Relaxed surfaces of ZrSnO4 (Pmmm)

Miller indices refer to the conventional cell with roughly a = 6.8 Å, b = 6.8 Å, c = 3.2 Å. A slab's termination, or an adsorbate's site, needn't be the most stable one. Unless it was free, the lattice is the bulk crystal's, which may come from another functional.

A (100) slab (16 O, 4 Sn and 4 Zr atoms), relaxed in r2SCAN with the first 10 atoms held:
24
Lattice="3.2238 0 0 0 6.8177 0 0 0 27.8989" pbc="T T F"
Zr 0 0 12.224
O 1.612 1.322 12.224
Zr 1.612 3.409 12.224
O 1.612 5.495 12.224
O 0 3.409 13.57
O 0 0 14.329
Sn 1.612 0 15.638
O 1.612 2.085 15.638
Sn 0 3.409 15.638
O 1.612 4.733 15.638
O 0 0 7.491
Sn 1.612 0 8.654
O 1.612 2.149 8.653
O 1.612 4.669 8.653
Sn 0 3.409 8.883
O 0 0 10.125
O 0 3.409 10.878
O 0 0 16.975
O 0 3.409 17.668
Zr 0 0 18.962
O 1.612 1.26 19.222
Zr 1.612 3.409 19.191
O 1.612 5.557 19.222
O 0 3.409 20.327

A (111) slab (32 O, 8 Sn and 8 Zr atoms), relaxed in r2SCAN:
48
Lattice="7.5415 0 0 1.3781 7.4247 0 0 0 24.6941" pbc="T T F"
O 1.906 0.264 7.493
O 4.379 1.921 7.574
O 6.378 4.081 7.58
O 1.39 5.406 7.586
Zr 3.71 0.26 8.329
Zr 1.558 7.233 8.332
Sn 4.656 3.679 8.454
Sn 8.163 3.816 8.457
O 7.034 7.05 9.038
O 7.563 1.922 9.12
O 2.586 3.374 9.139
O 4.44 5.613 9.09
O 3.104 0.671 10.205
O 1.877 6.631 10.205
O 4.975 2.925 10.31
O 7.537 4.334 10.317
Zr 7.432 6.337 10.945
Sn 6.882 2.51 11.014
Sn 3.043 2.595 11.008
Zr 3.804 6.195 10.982
O 6.113 0.792 11.82
O 1.202 2.175 11.833
O 3.046 4.476 11.842
O 5.642 5.882 11.844
O 8.063 5.536 12.85
O 3.584 1.817 12.861
O 6.213 3.2 12.874
O 3.117 6.941 12.852
Sn 1.742 1.398 13.686
Sn 5.444 1.482 13.68
Zr 6.272 5.081 13.749
Zr 2.36 5.223 13.712
O 7.352 1.068 14.384
O 6.168 7.083 14.377
O 1.681 3.322 14.489
O 4.287 4.786 14.489
O 2.199 0.618 15.555
O 4.764 2.071 15.574
O 1.723 5.804 15.604
O 6.671 4.368 15.656
Sn 4.163 0.177 16.237
Sn 0.129 0.313 16.24
Zr 1.076 3.732 16.365
Zr 4.605 4.185 16.362
O 0.406 2.072 17.12
O 4.773 6.011 17.108
O 7.326 7.337 17.114
O 2.879 3.728 17.201

A (010) slab (16 O, 4 Sn and 4 Zr atoms), relaxed in r2SCAN with the first 10 atoms held:
24
Lattice="3.2238 0 0 0 6.8288 0 0 0 27.8729" pbc="T T F"
Zr 1.612 0 12.231
O 0 1.346 12.231
Sn 0 3.414 12.231
O 0 5.482 12.231
O 1.612 3.414 13.555
O 1.612 0 14.318
Zr 0 0 15.64
O 0 2.105 15.64
Sn 1.612 3.414 15.64
O 0 4.724 15.64
O 1.612 0 7.511
Zr 0 0 8.65
O 0 2.166 8.655
O 0 4.663 8.655
Sn 1.612 3.414 8.922
O 1.612 0 10.161
O 1.612 3.414 10.908
O 1.612 0 16.99
O 1.612 3.414 17.693
Zr 1.612 0 18.972
O 0 1.279 19.179
Sn 0 3.414 19.168
O 0 5.55 19.179
O 1.612 3.414 20.326

A (110) slab (24 O, 6 Sn and 6 Zr atoms), relaxed in r2SCAN with the first 16 atoms held:
36
Lattice="3.2238 0 0 0 9.6495 0 0 0 28.9501" pbc="T T F"
O 1.612 0.934 11.799
O 1.612 5.76 11.801
O 0 3.361 12.325
O 0 8.16 12.351
Zr 1.612 2.408 13.276
Sn 1.612 7.233 13.276
O 0 1.456 14.227
O 0 6.307 14.201
O 1.612 3.883 14.753
O 1.612 8.706 14.751
Zr 0 4.817 15.688
Sn 0 9.642 15.688
O 1.612 0.928 16.625
O 1.612 5.751 16.624
O 0 8.178 17.15
O 0 3.327 17.176
O 0 3.162 7.434
O 0 7.819 7.427
Zr 1.612 7.285 8.445
Sn 1.612 2.545 8.458
O 0 1.391 9.302
O 0 6.123 9.34
O 1.612 8.682 9.907
O 1.612 3.823 10.012
Zr 0 0.013 10.856
Sn 0 4.832 10.876
Sn 1.612 2.393 18.071
Zr 1.612 7.258 18.127
O 0 1.42 19.005
O 0 6.222 19.008
O 1.612 3.721 19.612
O 1.612 8.562 19.692
Zr 0 0.119 20.548
Sn 0 4.838 20.475
O 1.612 0.715 21.534
O 1.612 5.406 21.524
